Relaxed structures from a DFT study of one CO molecule in organosilicate glass (SiCOH) with one methyl group to three Si (modelled as Si30C10O55H30)

They can include metastable forms, forms that only their symmetry keeps from distorting, and reference structures, such as a clean host or a free molecule. Many lattices were held, and may come from another functional. Learned potentials proposed many of the starting structures, and made any amorphous part.

A cell of the film with one added CO (11 C, 30 H, 56 O and 30 Si atoms), relaxed in r2SCAN+rVV10:
127
Lattice="11.9381 -0.1924 -0.2767 -0.1928 12.2302 -0.2485 -0.2786 -0.251 11.684" pbc="T T T"
Si 3.57 7.664 -0.188
C 9.139 9.725 -0.213
O 3.022 9.185 -0.079
O 5.823 3.091 0.014
O 1.307 11.141 -0.003
O 3.38 4.149 0.088
O 0.79 4.562 0.128
O 2.415 6.61 0.202
H 0.026 1.542 0.347
Si 4.261 2.81 0.339
Si 7.44 10.22 0.259
Si 2.211 5.078 0.728
O 10.338 5.081 0.698
H 9.78 9.745 0.67
O 7.74 4.692 0.839
O 4.833 7.416 0.77
O 7.433 11.644 1.069
H 1.466 2.041 1.238
C 0.577 1.407 1.281
O 6.817 9.108 1.269
Si 0.867 11.899 1.357
H 9.466 2.192 1.685
Si 9.125 4.638 1.685
H 11.711 7.651 1.666
O 11.586 10.831 1.719
O 4.161 2.476 1.945
Si 5.789 8.037 1.892
H -0.042 1.768 2.108
H 1.418 8.404 2.297
C 9.456 2.993 2.433
O 2.066 11.884 2.485
O 6.5 1.445 2.569
C 2.213 5.007 2.567
O 6.611 6.834 2.557
O 5.294 11.291 2.634
Si 6.874 -0.115 2.659
C 0.404 8.316 2.704
H 10.429 3 2.935
H 2.07 3.98 2.918
O 8.982 5.744 2.878
Si 11.68 9.759 2.941
H 3.164 5.37 2.972
H 1.411 5.626 2.981
O 4.861 8.724 3.032
Si 5.258 2.327 3.113
H 8.693 2.739 3.175
O 10.163 9.63 3.486
O 5.873 3.76 3.553
Si 7.774 6.526 3.62
H 0.456 7.655 3.577
Si 4.855 10.173 3.731
O 7.621 11.866 3.713
Si 2.097 11.43 4.047
O 8.331 7.889 4.257
O 3.385 10.48 4.295
O 4.603 1.661 4.436
O 0.728 10.619 4.358
Si 9.394 8.993 4.745
C 10.982 0.777 4.758
O 7.13 5.661 4.829
O 5.959 10.212 4.929
Si 6.263 4.321 5.021
Si 7.315 11.1 5.109
H 10.219 5.235 5.18
O 2.426 0.478 5.295
O 8.572 10.171 5.484
O 10.479 8.355 5.735
O 10.54 0.6 5.79
Si 3.735 1.308 5.757
O 7.194 3.203 5.789
O 4.883 4.629 5.825
C 10.155 5.534 6.232
O 3.302 2.654 6.546
H 9.098 5.635 6.497
O 0.716 7.113 6.464
O 7.267 -0.078 6.553
Si 11.057 7.096 6.564
O 4.636 0.386 6.737
H 10.571 4.721 6.838
Si 3.737 4.173 6.891
O 2.407 5.096 6.854
H 7.423 9.037 7.301
Si 7.402 3.073 7.4
Si 1.883 6.527 7.424
Si 6.053 0.398 7.52
O 3.176 7.513 7.47
O 6.384 1.925 7.952
O 8.884 2.754 7.97
O 6.998 4.535 7.958
O 10.95 7.504 8.143
O 5.607 6.693 8.293
C 7.632 9.387 8.316
H 2.203 9.69 8.34
H 8.494 10.057 8.269
O 4.397 4.324 8.374
O 5.794 11.65 8.549
Si 4.352 7.687 8.575
O 4.839 9.211 8.59
Si 5.751 5.152 8.771
H 1.184 11.05 8.808
O 1.221 6.426 8.917
H 7.919 8.505 8.897
Si 6.113 10.124 9.041
C 2.028 10.426 9.128
H 2.91 11.067 9.188
H 10.474 0.464 9.446
H 8.729 0.167 9.469
Si 9.164 2.547 9.587
Si -0.021 7.229 9.636
C 9.53 0.776 9.903
H 3.651 1.405 9.925
O 3.762 7.18 9.98
O 10.368 3.522 10.066
O 6.082 5.013 10.343
O 11.104 6.048 10.331
O 7.808 2.975 10.378
O 0.43 8.531 10.475
Si 1.562 9.685 10.745
O 6.171 10.14 10.663
H 9.31 10.142 10.729
H 9.567 0.558 10.976
C 3.438 1.16 10.973
H 2.373 0.933 11.054
Si 10.991 4.623 11.079
H 8.874 8.458 11.063
H 4.006 0.257 11.226
Si 6.728 3.816 11.239

A cell of the film with one added CO (11 C, 30 H, 56 O and 30 Si atoms), relaxed in r2SCAN+rVV10:
127
Lattice="11.9381 -0.1924 -0.2767 -0.1928 12.2302 -0.2485 -0.2786 -0.251 11.684" pbc="T T T"
Si 3.564 7.633 -0.219
C 9.126 9.684 -0.222
O 3.009 9.15 -0.096
O 3.339 4.084 0.049
O 1.28 11.09 -0.006
O 5.817 3.134 0.074
O 0.772 4.535 0.076
O 2.411 6.568 0.146
H 0.145 1.525 0.184
Si 7.427 10.191 0.238
Si 4.262 2.787 0.354
Si 2.192 5.044 0.683
O 10.361 5.116 0.699
H 9.757 9.692 0.669
O 7.764 4.749 0.789
O 4.816 7.378 0.753
O 7.421 11.618 1.042
C 0.605 1.411 1.169
H 1.502 2.036 1.19
O 6.791 9.083 1.244
Si 0.851 11.906 1.321
H 11.855 1.616 1.643
H 9.453 2.222 1.626
H 11.694 7.716 1.57
Si 9.131 4.668 1.662
O 11.541 10.899 1.711
Si 5.766 8.014 1.873
O 4.137 2.482 1.965
H 1.399 8.469 2.214
C 9.434 3.008 2.389
O 6.479 1.424 2.527
C 2.185 4.995 2.523
O 2.045 11.895 2.454
Si 6.854 -0.135 2.626
O 6.588 6.818 2.552
C 0.385 8.367 2.618
O 5.273 11.273 2.599
H 10.395 2.997 2.916
H 2.03 3.976 2.889
H 3.137 5.356 2.928
H 1.387 5.63 2.921
O 8.979 5.763 2.863
Si 11.65 9.791 2.903
O 4.833 8.709 3.004
Si 5.26 2.315 3.106
H 8.653 2.746 3.109
O 5.902 3.739 3.537
H 0.44 7.685 3.475
O 10.138 9.627 3.45
Si 7.763 6.528 3.608
Si 4.832 10.16 3.7
O 7.595 11.857 3.684
Si 2.078 11.432 4.015
O 8.303 7.9 4.239
O 3.362 10.476 4.26
O 0.705 10.631 4.325
O 4.625 1.648 4.439
Si 9.377 8.998 4.717
O 7.139 5.651 4.818
O 5.938 10.2 4.897
Si 6.281 4.305 5.005
H 10.21 5.231 5.146
Si 7.292 11.093 5.079
O 2.417 0.482 5.258
O 8.559 10.178 5.459
Si 3.725 1.301 5.74
O 10.466 8.354 5.7
O 7.21 3.194 5.781
O 4.893 4.607 5.797
C 10.159 5.528 6.198
O 0.712 7.12 6.421
O 7.236 -0.084 6.522
O 3.282 2.652 6.516
H 9.105 5.619 6.478
Si 11.052 7.096 6.524
O 4.603 0.374 6.737
H 10.595 4.719 6.798
O 2.419 5.112 6.788
Si 3.732 4.171 6.852
H 7.423 9.03 7.274
Si 7.393 3.057 7.394
Si 1.879 6.528 7.377
O 3.167 7.52 7.44
Si 6.03 0.387 7.501
O 6.358 1.916 7.928
O 8.865 2.719 7.981
O 6.99 4.519 7.95
O 10.948 7.502 8.103
H 8.494 10.043 8.248
O 4.38 4.319 8.342
O 5.597 6.682 8.252
C 7.631 9.376 8.29
H 2.194 9.685 8.326
Si 4.347 7.68 8.541
O 5.792 11.64 8.531
C 0.735 2.841 8.552
O 4.838 9.203 8.558
Si 5.734 5.144 8.744
H 1.184 11.048 8.813
O 1.218 6.415 8.871
H 7.914 8.49 8.868
O 0.82 1.799 8.999
Si 6.111 10.111 9.016
C 2.022 10.411 9.125
H 2.908 11.044 9.198
H 10.387 0.405 9.471
H 8.635 0.146 9.554
Si 9.115 2.518 9.603
Si -0.028 7.207 9.592
C 9.463 0.748 9.947
O 3.768 7.17 9.95
H 3.741 1.319 9.959
O 10.311 3.494 10.094
O 6.047 5.014 10.32
O 11.086 6.016 10.268
O 7.749 2.958 10.367
O 0.421 8.497 10.451
O 6.167 10.119 10.637
Si 1.549 9.651 10.731
H 9.311 10.101 10.73
H 9.529 0.556 11.023
C 3.534 1.088 11.01
H 8.855 8.418 11.049
H 2.485 0.799 11.087
Si 10.972 4.615 11.057
Si 6.708 3.84 11.233
H 4.154 0.228 11.29

A cell of the film with one added CO (11 C, 30 H, 56 O and 30 Si atoms), relaxed in r2SCAN+rVV10:
127
Lattice="11.9381 -0.1924 -0.2767 -0.1928 12.2302 -0.2485 -0.2786 -0.251 11.684" pbc="T T T"
C 9.172 9.835 -0.329
Si 3.567 7.619 -0.162
O 2.997 9.135 -0.057
O 5.783 3.058 0.005
O 1.275 11.095 -0.002
H 11.707 1.219 0.096
O 3.317 4.062 0.059
O 0.755 4.579 0.062
Si 7.474 10.281 0.192
Si 4.226 2.744 0.318
O 2.474 6.554 0.352
H 9.856 9.913 0.518
Si 2.173 4.997 0.738
O 10.303 5.007 0.727
O 4.94 7.443 0.653
O 7.699 4.651 0.848
H 1.344 1.986 0.911
O 7.433 11.713 0.995
C 0.489 1.369 1.193
O 6.917 9.145 1.22
Si 0.815 11.884 1.33
H 11.682 7.667 1.553
Si 9.076 4.599 1.713
O 11.54 10.828 1.718
H 9.43 2.156 1.76
Si 5.842 8.094 1.8
O 4.129 2.414 1.924
H 0.03 1.825 2.076
H 1.395 8.373 2.225
C 9.411 2.97 2.493
O 2.014 11.912 2.453
Si 6.889 -0.052 2.598
O 6.518 1.512 2.566
C 2.089 4.763 2.558
O 6.6 6.907 2.56
C 0.375 8.291 2.615
O 5.288 11.386 2.554
H 1.817 3.729 2.794
O 4.839 8.832 2.834
O 8.921 5.723 2.889
Si 11.663 9.718 2.907
H 10.384 2.999 2.996
H 3.054 4.971 3.031
H 1.345 5.429 3.007
Si 5.221 2.323 3.101
H 8.653 2.724 3.242
H 0.404 7.594 3.461
O 10.156 9.564 3.469
O 5.767 3.782 3.552
Si 7.732 6.531 3.634
Si 4.852 10.236 3.614
O 7.637 11.884 3.642
Si 2.069 11.42 4.002
O 3.391 10.508 4.214
O 8.325 7.858 4.311
O 0.732 10.563 4.314
O 4.575 1.638 4.421
O 3.056 7.096 4.516
O 7.041 5.666 4.816
Si 9.381 8.986 4.75
O 5.963 10.217 4.804
Si 6.183 4.324 5.02
C 4.07 7.365 4.958
Si 7.307 11.113 5.029
H 10.048 5.266 5.246
O 2.38 0.459 5.261
O 8.56 10.195 5.438
Si 3.689 1.283 5.73
O 7.126 3.206 5.772
O 10.456 8.389 5.779
O 4.812 4.61 5.851
C 9.995 5.583 6.293
O 7.22 -0.076 6.476
O 3.242 2.618 6.53
O 0.615 7.039 6.507
H 8.943 5.733 6.555
Si 10.97 7.103 6.608
O 4.585 0.354 6.707
Si 3.672 4.127 6.913
H 10.375 4.76 6.91
O 2.34 5.049 6.906
H 7.286 8.945 7.226
Si 7.341 3.056 7.382
Si 6.012 0.363 7.467
Si 1.779 6.465 7.474
O 3.047 7.486 7.522
O 6.342 1.885 7.923
O 8.828 2.751 7.949
O 6.926 4.508 7.958
O 10.888 7.528 8.184
C 7.535 9.287 8.235
H 8.412 9.936 8.167
O 5.499 6.643 8.293
H 2.124 9.617 8.344
O 4.34 4.251 8.396
O 5.761 11.586 8.472
Si 4.252 7.638 8.598
O 4.754 9.158 8.637
Si 5.679 5.109 8.781
H 7.816 8.397 8.808
H 1.109 10.972 8.836
O 1.106 6.352 8.962
Si 6.058 10.069 9.001
C 1.965 10.353 9.136
H 2.844 10.999 9.174
H 8.682 0.158 9.372
H 10.427 0.447 9.464
Si 9.108 2.535 9.565
Si -0.109 7.201 9.674
C 9.457 0.757 9.865
H 3.646 1.347 9.899
O 3.64 7.096 9.981
O 10.312 3.503 10.057
O 7.756 2.958 10.364
O 6.031 4.99 10.351
O 10.976 6.045 10.361
O 0.394 8.469 10.534
O 6.171 10.151 10.618
H 9.28 10.23 10.561
Si 1.531 9.623 10.767
H 9.422 0.521 10.934
C 3.456 1.079 10.945
H 2.406 0.793 11.033
H 8.92 8.551 10.99
Si 10.926 4.6 11.08
H 4.072 0.204 11.182
Si 6.684 3.791 11.241

A cell of the film with one added CO (11 C, 30 H, 56 O and 30 Si atoms), relaxed in r2SCAN+rVV10:
127
Lattice="11.9381 -0.1924 -0.2767 -0.1928 12.2302 -0.2485 -0.2786 -0.251 11.684" pbc="T T T"
Si 3.594 7.74 -0.221
C 9.166 9.8 -0.245
O 3.044 9.261 -0.111
O 5.854 3.167 -0.015
O 1.332 11.221 -0.043
O 3.411 4.224 0.05
O 0.821 4.632 0.08
O 2.44 6.684 0.169
Si 7.467 10.3 0.223
Si 4.291 2.885 0.302
H -0.011 1.61 0.362
H 9.807 9.831 0.639
Si 2.238 5.151 0.688
O 10.375 5.15 0.669
O 4.857 7.493 0.737
O 7.777 4.768 0.797
O 7.461 11.722 1.036
H 1.488 2.111 1.149
O 6.841 9.187 1.231
C 0.601 1.482 1.258
Si 0.895 11.973 1.321
H 11.684 7.727 1.632
H 9.5 2.26 1.652
Si 9.158 4.707 1.651
O 11.613 10.906 1.682
O 4.187 2.548 1.908
Si 5.818 8.113 1.855
H 0.04 1.856 2.12
H 1.405 8.45 2.243
C 9.483 3.062 2.399
O 2.097 11.952 2.446
O 6.526 1.521 2.539
C 2.23 5.074 2.527
O 6.646 6.91 2.512
Si 6.902 -0.039 2.627
O 5.323 11.366 2.603
C 0.395 8.381 2.662
O 9.01 5.812 2.845
H 10.451 3.068 2.911
H 2.083 4.046 2.874
H 3.18 5.435 2.938
H 1.426 5.692 2.938
O 4.896 8.796 3.001
Si 5.283 2.403 3.077
H 8.714 2.809 3.136
Si -0.238 10.026 3.181
O 5.897 3.838 3.515
H 0.444 7.718 3.534
O 10.184 9.72 3.457
Si 7.804 6.6 3.582
Si 4.884 10.246 3.698
O 7.65 11.942 3.681
Si 2.126 11.498 4.008
O 8.364 7.964 4.217
O 3.414 10.55 4.26
O 0.758 10.686 4.317
O 4.625 1.741 4.401
Si 9.419 9.072 4.712
O 7.15 5.741 4.79
C 11.13 0.891 4.901
O 5.985 10.289 4.898
Si 6.287 4.399 4.982
H 10.241 5.321 5.138
Si 7.341 11.177 5.077
O 2.451 0.548 5.255
O 8.594 10.245 5.455
Si 3.755 1.385 5.719
O 10.506 8.436 5.701
O 7.219 3.283 5.751
O 4.905 4.7 5.787
O 10.747 0.622 5.936
C 10.177 5.615 6.191
O 0.74 7.192 6.43
O 7.292 0.003 6.518
O 3.312 2.73 6.505
H 9.12 5.716 6.456
Si 11.081 7.175 6.529
O 4.659 0.467 6.702
H 10.592 4.799 6.794
O 2.432 5.175 6.818
Si 3.758 4.246 6.853
H 7.441 9.108 7.269
Si 7.427 3.152 7.362
Si 1.907 6.605 7.389
O 3.2 7.592 7.438
Si 6.076 0.477 7.484
O 6.407 2.005 7.914
O 8.909 2.831 7.93
O 7.022 4.613 7.921
O 10.973 7.579 8.108
H 8.518 10.129 8.229
O 4.422 4.396 8.335
O 5.628 6.767 8.258
C 7.654 9.462 8.281
H 2.226 9.765 8.303
Si 4.376 7.763 8.542
O 5.817 11.728 8.511
O 4.864 9.287 8.56
Si 5.774 5.226 8.735
H 1.211 11.127 8.774
O 1.245 6.502 8.883
H 7.94 8.581 8.865
Si 6.138 10.203 9.007
C 2.054 10.501 9.092
H 2.938 11.139 9.151
H 8.769 0.241 9.407
H 10.513 0.546 9.425
Si 9.189 2.623 9.546
Si 0.002 7.305 9.602
C 9.557 0.852 9.862
H 3.688 1.487 9.885
O 3.785 7.256 9.947
O 10.39 3.6 10.029
O 7.831 3.047 10.336
O 6.105 5.085 10.306
O 11.128 6.124 10.299
O 0.455 8.608 10.439
O 6.199 10.225 10.628
Si 1.587 9.761 10.71
H 9.337 10.207 10.69
H 9.571 0.63 10.934
C 3.474 1.237 10.931
H 2.41 1.004 11.01
Si 11.019 4.696 11.042
H 8.9 8.527 11.045
H 4.046 0.336 11.182
Si 6.757 3.891 11.202

A cell of the film (10 C, 30 H, 55 O and 30 Si atoms), relaxed in r2SCAN+rVV10:
125
Lattice="11.9381 -0.1924 -0.2767 -0.1928 12.2302 -0.2485 -0.2786 -0.251 11.684" pbc="T T T"
Si 3.575 7.652 -0.202
C 9.147 9.697 -0.227
O 3.025 9.172 -0.078
O 5.821 3.09 0.035
O 1.281 11.104 -0.003
O 3.365 4.119 0.087
O 0.782 4.561 0.145
H 0.16 1.557 0.215
O 2.425 6.593 0.184
Si 7.448 10.197 0.243
Si 4.26 2.794 0.351
Si 2.213 5.07 0.727
O 10.33 5.099 0.688
O 4.846 7.4 0.746
H 9.787 9.716 0.657
O 7.733 4.709 0.834
O 7.438 11.626 1.044
C 0.605 1.421 1.204
H 1.495 2.053 1.26
O 6.826 9.089 1.26
Si 0.856 11.911 1.331
H 11.712 7.725 1.56
H 11.836 1.598 1.675
H 9.457 2.204 1.665
Si 9.122 4.65 1.677
O 11.548 10.9 1.721
Si 5.789 8.024 1.877
O 4.157 2.469 1.96
H 1.415 8.465 2.232
C 9.451 3.001 2.417
O 6.502 1.432 2.538
O 2.054 11.893 2.46
Si 6.873 -0.129 2.63
C 2.238 5.024 2.567
O 6.6 6.824 2.561
C 0.394 8.367 2.62
O 5.291 11.279 2.6
H 10.422 3.002 2.924
H 2.085 4.006 2.938
O 8.982 5.753 2.873
Si 11.661 9.789 2.91
H 3.202 5.378 2.95
H 1.454 5.663 2.984
O 4.849 8.716 3.003
Si 5.272 2.311 3.111
H 8.686 2.745 3.157
O 5.897 3.741 3.55
H 0.432 7.679 3.473
O 10.15 9.621 3.46
Si 7.771 6.524 3.62
Si 4.847 10.165 3.7
O 7.613 11.856 3.688
Si 2.09 11.43 4.02
O 8.32 7.891 4.256
O 3.376 10.476 4.26
O 0.717 10.627 4.331
O 4.636 1.638 4.441
Si 9.389 8.996 4.729
O 7.138 5.651 4.827
O 5.95 10.204 4.899
Si 6.277 4.307 5.018
Si 7.305 11.095 5.084
H 10.207 5.243 5.161
O 2.43 0.477 5.266
O 8.568 10.177 5.466
Si 3.738 1.297 5.747
O 10.478 8.361 5.719
O 7.206 3.196 5.795
O 4.892 4.615 5.812
C 10.153 5.539 6.214
O 0.717 7.114 6.438
O 7.249 -0.082 6.527
O 3.296 2.648 6.521
H 9.099 5.641 6.489
Si 11.059 7.1 6.543
O 4.618 0.375 6.748
H 10.575 4.725 6.814
O 2.41 5.093 6.818
Si 3.736 4.164 6.869
H 7.424 9.019 7.278
Si 7.402 3.06 7.406
Si 1.884 6.521 7.394
O 3.176 7.507 7.448
Si 6.046 0.385 7.511
O 6.379 1.911 7.947
O 8.88 2.735 7.986
O 6.993 4.52 7.965
O 10.958 7.503 8.123
H 8.5 10.033 8.245
O 5.602 6.679 8.281
C 7.637 9.365 8.292
H 2.21 9.683 8.341
O 4.387 4.315 8.357
O 5.808 11.634 8.538
Si 4.35 7.678 8.554
O 4.843 9.2 8.566
Si 5.74 5.139 8.765
H 1.198 11.047 8.813
O 1.222 6.407 8.886
H 7.924 8.48 8.87
Si 6.121 10.104 9.023
C 2.037 10.415 9.133
H 2.923 11.05 9.201
H 8.68 0.157 9.54
H 10.43 0.427 9.457
Si 9.153 2.533 9.604
Si -0.016 7.21 9.611
C 9.504 0.761 9.937
H 3.693 1.373 9.942
O 3.753 7.18 9.96
O 10.366 3.497 10.083
O 6.057 5.002 10.34
O 11.105 6.024 10.299
O 7.797 2.974 10.387
O 0.443 8.502 10.461
O 6.181 10.11 10.645
Si 1.562 9.663 10.742
H 9.32 10.11 10.714
H 9.573 0.56 11.011
C 3.465 1.13 10.987
H 2.401 0.896 11.051
Si 10.988 4.616 11.077
H 8.876 8.428 11.053
Si 6.716 3.818 11.244
H 4.037 0.234 11.253

A cell of the film with one added CO (11 C, 30 H, 56 O and 30 Si atoms), relaxed in r2SCAN+rVV10:
127
Lattice="12.0068 0.1741 -0.2064 0.1736 11.9403 -0.0098 -0.2065 -0.0116 12.2432" pbc="T T T"
O 8.934 1.984 -0.015
C 11.208 0.281 0.096
H 2.847 0.505 0.053
H 2.757 9.463 0.081
O 6.759 3.472 0.232
O 8.816 8.693 0.163
O 8.684 11.321 0.238
H 11.867 1.12 0.336
Si 8.352 3.427 0.431
O 6.495 9.948 0.351
Si 3.102 4.945 0.5
Si 9.493 0.609 0.646
H 11.783 11.318 0.557
Si 8.044 9.956 0.814
Si 5.039 9.528 0.922
O 3.521 6.252 1.343
O 2.463 3.87 1.531
O 5.278 8.129 1.718
O 8.7 3.718 1.969
O 4.593 10.627 2.047
O 9.409 0.756 2.27
H 1.631 0.932 2.303
O 4.372 2.254 2.315
Si 4.516 6.903 2.422
O 8.213 9.86 2.424
O 6.811 1.239 2.749
Si 2.943 2.938 2.764
O 5.636 5.837 2.904
H 11.608 8.986 2.976
C 1.673 1.66 3.12
H 0.675 2.091 3.24
Si 8.299 1.025 3.407
Si 5.379 1.61 3.407
H 11.295 4.135 3.373
Si 8.874 3.849 3.573
H 10.48 5.673 3.649
H 0.539 10.272 3.552
O 3.663 7.416 3.695
C 11.787 9.757 3.733
Si 4.8 10.712 3.65
C 10.495 4.617 3.944
H 10.861 10.323 3.87
H 1.922 1.121 4.04
Si 7.817 10.179 3.958
O 4.646 0.323 4.06
O 3.281 3.829 4.109
O 6.209 10.052 4.111
O 8.719 2.349 4.219
O 7.652 4.702 4.176
Si 6.396 5.67 4.328
O 3.591 9.966 4.41
O 8.36 11.661 4.353
O 5.555 2.635 4.648
O 6.947 7.086 4.83
H 11.065 2.097 4.903
Si 3.374 8.432 4.915
H 10.751 4.573 5.005
O 8.494 9.154 5.004
H 11.809 0.498 5.063
Si 4.479 3.718 5.215
O 5.304 5.098 5.393
O 1.858 8.262 5.399
Si 0.349 8.845 5.521
C 11.216 1.257 5.581
O 11.442 7.743 5.745
H 10.239 0.823 5.81
Si 7.832 7.943 5.862
O 4.378 8.134 6.13
O 9.02 7.089 6.539
O 3.899 3.286 6.651
O 0.315 9.987 6.692
Si 10.591 7.05 6.921
O 1.527 2.231 6.954
O 6.849 8.485 7.014
O 3.637 0.657 7.061
O 11.02 5.494 7.128
Si 0.072 1.59 7.312
Si 3.068 2.142 7.423
Si 5.274 8.678 7.368
O 7.909 0.567 7.507
O 5.067 10.291 7.547
C 6.909 1.058 7.731
O 11.271 2.93 7.923
Si 3.932 11.314 8.041
O 2.519 10.513 8.054
Si 0.905 10.623 8.056
O 0.29 0.241 8.237
O 10.839 7.878 8.291
Si 11.163 4.469 8.388
H 4.84 6.657 8.625
H 8.295 9.334 8.684
C 4.774 7.725 8.852
O 3.189 2.346 9.026
H 5.298 4.368 9.023
H 3.728 7.946 9.097
O 9.854 4.667 9.339
O 0.361 9.752 9.309
H 6.921 3.798 9.423
O 0.47 4.738 9.456
Si 11.666 8.538 9.524
O 4.269 11.87 9.531
H 5.388 7.925 9.734
C 8.068 9.531 9.733
C 6.057 4.349 9.812
H 6.987 9.449 9.869
H 6.381 5.375 10.014
H 8.34 10.568 9.954
Si 3.658 1.347 10.247
O 0.766 7.282 10.229
O 8.85 6.849 10.519
Si 9.65 5.462 10.748
Si 0.557 5.745 10.735
O 10.616 8.827 10.713
Si 9.03 8.439 10.849
H 1.47 0.498 10.959
O 4.934 2.01 10.987
H 3.636 10.157 11.111
H 11.203 12.058 11.244
Si 5.411 3.531 11.326
O 11.144 5.796 11.319
C 2.283 1.06 11.428
H 3.6 8.404 11.372
O 1.768 5.346 11.682
H 1.875 2.009 11.791
O 8.842 4.551 11.773
O 4.148 4.344 11.942
C 3.545 9.376 11.87

A cell of the film with one added CO (11 C, 30 H, 56 O and 30 Si atoms), relaxed in r2SCAN+rVV10:
127
Lattice="12.0068 0.1741 -0.2064 0.1736 11.9403 -0.0098 -0.2065 -0.0116 12.2432" pbc="T T T"
O 8.909 1.98 -0.052
C 11.191 0.283 0.046
H 2.812 0.5 0.064
O 8.771 8.684 0.13
H 2.734 9.431 0.079
O 8.671 11.313 0.199
H 11.849 1.121 0.293
O 6.739 3.466 0.273
O 6.466 9.975 0.338
Si 8.34 3.423 0.412
Si 3.074 4.941 0.523
H 11.766 11.317 0.502
Si 9.477 0.604 0.601
Si 8.02 9.957 0.786
Si 5.019 9.53 0.914
O 3.508 6.261 1.337
O 2.44 3.884 1.575
O 5.278 8.129 1.704
O 8.752 3.717 1.934
O 4.564 10.617 2.047
O 9.402 0.744 2.226
H 1.636 0.924 2.306
O 4.368 2.265 2.319
Si 4.509 6.91 2.413
O 8.202 9.859 2.395
O 6.809 1.237 2.729
Si 2.936 2.933 2.786
O 5.618 5.835 2.895
H 11.619 8.997 2.976
C 1.672 1.645 3.129
H 0.672 2.072 3.247
Si 8.304 1.016 3.373
Si 5.383 1.609 3.397
H 11.313 4.153 3.407
Si 8.889 3.845 3.541
H 0.547 10.284 3.556
Si 4.796 10.712 3.647
H 10.475 5.683 3.658
O 3.661 7.431 3.685
C 11.795 9.767 3.735
Si 7.818 10.174 3.934
H 10.868 10.331 3.87
O 4.646 0.325 4.048
H 1.919 1.101 4.047
C 10.491 4.627 3.953
O 3.279 3.806 4.142
O 7.642 4.681 4.116
O 6.21 10.053 4.092
O 8.74 2.34 4.177
Si 6.399 5.657 4.306
O 8.371 11.654 4.323
O 3.597 9.972 4.429
O 5.572 2.629 4.641
O 6.966 7.068 4.805
H 11.079 2.116 4.915
Si 3.377 8.434 4.918
H 10.715 4.585 5.021
O 8.495 9.146 4.978
H 11.814 0.511 5.057
Si 4.498 3.705 5.223
O 5.321 5.087 5.386
O 1.861 8.265 5.402
Si 0.354 8.851 5.522
C 11.232 1.271 5.586
O 11.448 7.747 5.741
H 10.253 0.841 5.818
Si 7.84 7.933 5.84
O 4.379 8.117 6.128
O 9.031 7.089 6.524
O 3.947 3.263 6.67
O 0.319 9.99 6.696
Si 10.599 7.049 6.914
O 1.564 2.207 6.965
O 8.029 3.453 6.997
O 6.853 8.468 6.99
O 3.691 0.643 7.087
C 7.76 2.357 7.13
O 11.031 5.494 7.119
Si 0.097 1.59 7.318
Si 3.105 2.124 7.439
Si 5.283 8.646 7.368
O 5.067 10.251 7.58
O 11.298 2.936 7.921
O 2.521 10.516 8.061
Si 0.908 10.621 8.063
Si 3.949 11.292 8.063
O 0.292 0.239 8.245
O 10.847 7.871 8.287
Si 11.165 4.474 8.383
H 4.872 6.601 8.597
H 8.272 9.325 8.651
C 4.801 7.665 8.841
O 3.218 2.332 9.043
H 5.291 4.321 9.052
H 3.755 7.875 9.095
O 9.847 4.665 9.321
O 0.361 9.748 9.313
H 6.922 3.801 9.498
O 0.458 4.749 9.469
Si 11.656 8.538 9.528
O 4.274 11.85 9.556
H 5.419 7.856 9.722
C 8.047 9.533 9.698
H 6.966 9.456 9.834
C 6.032 4.329 9.858
H 8.321 10.572 9.908
H 6.326 5.365 10.057
Si 3.659 1.326 10.271
O 0.748 7.285 10.261
O 8.827 6.851 10.482
Si 9.622 5.463 10.724
O 10.588 8.834 10.699
Si 0.531 5.747 10.755
Si 9.001 8.441 10.819
H 1.455 0.49 10.954
O 4.927 1.979 11.033
H 3.6 10.147 11.11
H 11.188 12.067 11.193
O 11.107 5.795 11.321
C 2.264 1.051 11.431
Si 5.386 3.508 11.369
H 3.594 8.394 11.365
O 8.79 4.55 11.729
O 1.731 5.334 11.711
H 1.855 2.005 11.781
C 3.523 9.362 11.867
O 4.11 4.311 11.971
